Relaxed structures: I4/mmm Bi2O2Se(103) on Fm-3m PbS(110)

3 cells of Bi2O2Se(103) on 4 of PbS(110), with [33-1] along [1-1-1]; the film is strained by +2.0% and −0.4% in the plane and −0.4% along its normal. The learned potential PET-MAD placed the film on the substrate, for up to three pairs of terminations. DFT then relaxed up to 6 Å on each side of the interface, with the rest of the substrate held and the rest of the film rigid, and the same atoms of each slab alone.

The interface (48 Bi, 48 O, 44 Pb, 44 S and 24 Se atoms), relaxed in r2SCAN+rVV10:
208
Lattice="8.4066 5.9444 0 -8.4066 5.9444 0 0 0 57.6" pbc="T T F"
Pb 0.002 0.223 6.723
Pb -4.202 6.167 6.723
Pb 0.002 6.167 6.723
Pb 4.205 6.167 6.723
S -0.003 2.885 6.798
S -4.206 8.829 6.798
S -0.003 8.829 6.798
S 4.201 8.829 6.798
Pb -2.104 3.016 8.64
Pb 2.099 3.016 8.64
S -6.305 5.978 8.572
S -2.101 5.978 8.572
S 2.102 5.978 8.572
S 6.305 5.978 8.572
Pb -2.104 8.96 8.64
Pb 2.099 8.96 8.64
Pb -0.002 0.081 10.943
Pb -4.205 6.025 10.943
Pb -0.002 6.025 10.943
Pb 4.202 6.025 10.943
S 0.002 2.871 10.971
S -4.201 8.815 10.971
S 0.002 8.815 10.971
S 4.206 8.815 10.971
Pb -2.102 2.972 12.966
Pb 2.102 2.972 12.966
S -6.305 5.944 12.966
S -2.102 5.944 12.966
S 2.102 5.944 12.966
S 6.305 5.944 12.966
Pb -2.102 8.917 12.966
Pb 2.102 8.917 12.966
Pb 0 0 15.068
S -4.203 2.972 15.068
S 0 2.972 15.068
S 4.203 2.972 15.068
Pb -4.203 5.944 15.068
Pb 0 5.944 15.068
Pb 4.203 5.944 15.068
S 0 8.917 15.068
Pb -2.102 2.972 17.169
Pb 2.102 2.972 17.169
S -6.305 5.944 17.169
S -2.102 5.944 17.169
S 2.102 5.944 17.169
S 6.305 5.944 17.169
Pb -2.102 8.917 17.169
Pb 2.102 8.917 17.169
Pb 0 0 19.271
S -4.203 2.972 19.271
S 0 2.972 19.271
S 4.203 2.972 19.271
Pb -4.203 5.944 19.271
Pb 0 5.944 19.271
Pb 4.203 5.944 19.271
S 0 8.917 19.271
Pb -2.102 2.972 21.372
Pb 2.102 2.972 21.372
S -6.305 5.944 21.372
S -2.102 5.944 21.372
S 2.102 5.944 21.372
S 6.305 5.944 21.372
Pb -2.102 8.917 21.372
Pb 2.102 8.917 21.372
Pb 0.067 0.047 23.419
S -0.052 2.944 23.43
S 4.124 2.965 23.42
Pb -4.209 5.92 23.422
Pb 4.178 5.954 23.42
S 0.026 8.866 23.436
S 4.181 8.915 23.383
Pb 0.077 5.974 23.454
Pb -2.172 3 25.609
Pb 2.185 2.981 25.579
S -2.089 5.939 25.604
S -6.35 5.956 25.562
S 2.27 5.958 25.623
Pb -2.015 8.918 25.581
S 6.404 5.953 25.739
Pb 2.169 8.888 25.733
S -4.245 8.871 27.524
S -0.034 8.885 27.464
S -0.123 2.965 27.558
Pb 4.439 6.031 27.581
Pb -3.909 6.13 27.596
Pb 0.129 11.712 27.596
Pb -0.053 5.987 27.806
S 4.267 8.864 27.812
O -2.068 6.179 29.054
O 6.379 6.575 29.386
Bi -1.227 2.559 29.84
O -2.477 9.252 30.111
Bi 3.612 3.242 30.445
Bi -4.95 4.927 30.608
Se 1.258 5.337 30.602
Bi 3.344 7.238 30.6
Se 1.165 1.354 30.678
Bi -1.738 7.314 30.79
Se 1.251 9.234 30.759
Bi 6.692 5.099 31.023
O -3.839 3.244 31.344
O -3.855 7.184 31.287
O 4.569 5.289 31.372
O -5.186 5.254 32.749
O 3.235 3.253 32.756
O 3.228 7.218 32.797
Bi 0.895 3.216 33.288
Se -1.65 1.353 33.401
Bi 0.942 7.24 33.362
Bi 1.001 11.098 33.367
Bi -4.071 3.172 33.549
Se -1.613 5.275 33.457
Bi -4.305 7.21 33.579
Se -1.6 9.237 33.557
Bi 4.057 5.17 33.659
O 1.867 5.25 34.156
O -6.532 7.219 34.153
O 1.882 9.206 34.192
O 0.585 3.261 35.577
O 0.585 7.224 35.577
O 0.585 11.187 35.577
Bi -1.671 3.248 36.107
Bi 6.736 5.23 36.107
Bi -1.671 7.211 36.107
Se 4.113 3.272 36.267
Se -4.294 5.254 36.267
Se 4.113 7.235 36.267
Bi 1.481 1.283 36.426
Bi 1.481 5.246 36.426
Bi 1.481 9.209 36.426
O -0.773 1.279 36.956
O -0.773 5.242 36.956
O -0.773 9.205 36.956
O -2.083 3.261 38.377
O 6.323 5.243 38.377
O -2.083 7.224 38.377
Bi -4.339 3.248 38.906
Bi 4.067 5.23 38.906
Bi -4.339 7.211 38.906
Se 1.444 3.272 39.066
Se -6.962 5.254 39.066
Se 1.444 7.235 39.066
Bi -1.187 1.283 39.226
Bi -1.187 5.246 39.226
Bi -1.187 9.209 39.226
O -3.441 5.242 39.756
O 4.966 7.223 39.756
O -3.441 9.205 39.756
O 3.655 5.243 41.176
O -4.752 7.224 41.176
O 3.655 9.206 41.176
Bi 1.399 1.267 41.706
Bi 1.399 5.23 41.706
Bi 1.399 9.193 41.706
Se -1.224 3.272 41.866
Se 7.183 5.254 41.866
Se -1.224 7.235 41.866
Bi 4.551 3.264 42.025
Bi -3.856 5.246 42.025
Bi 4.551 7.227 42.025
O 2.297 3.26 42.555
O -6.109 5.242 42.555
O 2.297 7.223 42.555
O 0.987 1.28 43.976
O 0.987 5.243 43.976
O 0.987 9.206 43.976
Bi -1.27 1.267 44.505
Bi -1.27 5.23 44.505
Bi -1.269 9.193 44.505
Se -3.892 3.272 44.665
Se 4.514 5.254 44.665
Se -3.892 7.235 44.665
Bi 1.883 3.264 44.825
Bi -6.524 5.246 44.825
Bi 1.883 7.227 44.825
O -0.371 3.26 45.355
O -0.371 7.223 45.355
O -0.371 11.186 45.355
O -1.724 1.27 46.738
O -1.724 5.233 46.738
O -1.724 9.196 46.738
Bi 4.5 3.191 47.217
Bi -3.907 5.172 47.217
Bi 4.5 7.154 47.217
Se 1.87 1.411 47.514
Se 1.87 5.374 47.514
Se 1.87 9.337 47.514
Bi -0.804 3.208 47.729
Bi -0.804 7.171 47.729
Bi -0.804 11.134 47.729
O -3.077 3.222 48.134
O 5.33 5.204 48.134
O -3.077 7.185 48.134
O 4.126 3.182 49.536
O -4.28 5.163 49.536
O 4.126 7.145 49.536
Bi 1.926 2.886 50.02
Bi -6.481 4.868 50.02
Bi 1.926 6.85 50.02
Se -0.891 1.282 50.053
Se -0.891 5.245 50.053
Se -0.891 9.208 50.053
Bi -3.407 3.15 50.33
Bi 5 5.131 50.33
Bi -3.407 7.113 50.33
O 2.825 5.131 50.87
O -5.582 7.113 50.87
O 2.825 9.094 50.87

The strained slab of I4/mmm Bi2O2Se(103) alone (48 Bi, 48 O and 24 Se atoms), relaxed in r2SCAN+rVV10:
120
Lattice="8.4066 5.9444 0 -8.4066 5.9444 0 0 0 34.56" pbc="T T F"
O -2.649 5.126 6.85
O 5.758 7.107 6.85
O -2.649 9.089 6.85
Bi 3.576 3.142 7.416
Bi -4.831 5.123 7.415
Bi 3.576 7.105 7.415
Se 1.109 1.283 7.693
Bi -1.754 2.862 7.702
Bi 6.654 4.844 7.702
Se 1.11 5.246 7.693
Bi -1.753 6.825 7.702
Se 1.109 9.209 7.693
O -3.934 3.183 8.215
O 4.473 5.165 8.214
O -3.933 7.146 8.214
O 3.266 3.222 9.601
O -5.14 5.204 9.601
O 3.267 7.185 9.6
Bi 0.987 3.199 10.022
Bi 0.988 7.162 10.022
Bi 0.988 11.125 10.022
Se -1.673 1.444 10.21
Se -1.673 5.407 10.21
Se -1.673 9.37 10.21
Bi -4.325 3.181 10.519
Bi 4.082 5.162 10.519
Bi -4.325 7.144 10.519
O 1.912 5.233 11.011
O -6.495 7.215 11.011
O 1.911 9.196 11.011
O 0.563 3.26 12.394
O 0.563 7.223 12.394
O 0.563 11.186 12.394
Bi -1.693 3.247 12.924
Bi 6.714 5.229 12.924
Bi -1.693 7.21 12.924
Se 4.091 3.271 13.084
Se -4.316 5.253 13.084
Se 4.091 7.234 13.084
Bi 1.459 1.282 13.243
Bi 1.459 5.245 13.243
Bi 1.459 9.208 13.243
O -0.795 1.278 13.773
O -0.795 5.241 13.773
O -0.795 9.204 13.773
O -2.105 3.26 15.194
O 6.301 5.242 15.194
O -2.105 7.223 15.194
Bi -4.361 3.247 15.723
Bi 4.045 5.229 15.723
Bi -4.361 7.21 15.723
Se 1.423 3.271 15.883
Se -6.984 5.253 15.883
Se 1.422 7.234 15.883
Bi -1.209 1.282 16.043
Bi -1.209 5.245 16.043
Bi -1.209 9.208 16.043
O -3.463 5.241 16.573
O 4.944 7.222 16.573
O -3.463 9.204 16.573
O 3.633 5.242 17.994
O -4.774 7.223 17.994
O 3.633 9.205 17.994
Bi 1.377 1.266 18.523
Bi 1.377 5.229 18.523
Bi 1.377 9.191 18.523
Se -1.246 3.271 18.683
Se 7.161 5.253 18.683
Se -1.246 7.234 18.683
Bi 4.529 3.263 18.842
Bi -3.878 5.245 18.842
Bi 4.529 7.226 18.842
O 2.275 3.259 19.372
O -6.131 5.241 19.372
O 2.275 7.222 19.372
O 0.965 1.279 20.793
O 0.965 5.242 20.793
O 0.965 9.205 20.793
Bi -1.292 1.266 21.322
Bi -1.292 5.229 21.322
Bi -1.291 9.191 21.322
Se -3.914 3.271 21.482
Se 4.492 5.253 21.482
Se -3.914 7.234 21.482
Bi 1.861 3.263 21.642
Bi -6.546 5.245 21.642
Bi 1.861 7.226 21.642
O -0.393 3.259 22.172
O -0.393 7.222 22.172
O -0.393 11.185 22.172
O -1.746 1.269 23.555
O -1.746 5.232 23.555
O -1.746 9.195 23.555
Bi 4.478 3.19 24.034
Bi -3.929 5.171 24.034
Bi 4.478 7.152 24.034
Se 1.848 1.41 24.331
Se 1.848 5.373 24.331
Se 1.848 9.336 24.331
Bi -0.826 3.207 24.546
Bi -0.826 7.17 24.546
Bi -0.826 11.133 24.546
O -3.099 3.221 24.951
O 5.308 5.202 24.951
O -3.099 7.184 24.951
O 4.104 3.181 26.353
O -4.302 5.162 26.353
O 4.104 7.144 26.353
Bi 1.904 2.885 26.837
Bi -6.503 4.867 26.837
Bi 1.904 6.848 26.837
Se -0.913 1.281 26.869
Se -0.913 5.244 26.869
Se -0.913 9.207 26.869
Bi -3.429 3.149 27.147
Bi 4.978 5.13 27.147
Bi -3.429 7.111 27.147
O 2.803 5.13 27.687
O -5.604 7.112 27.687
O 2.803 9.093 27.687
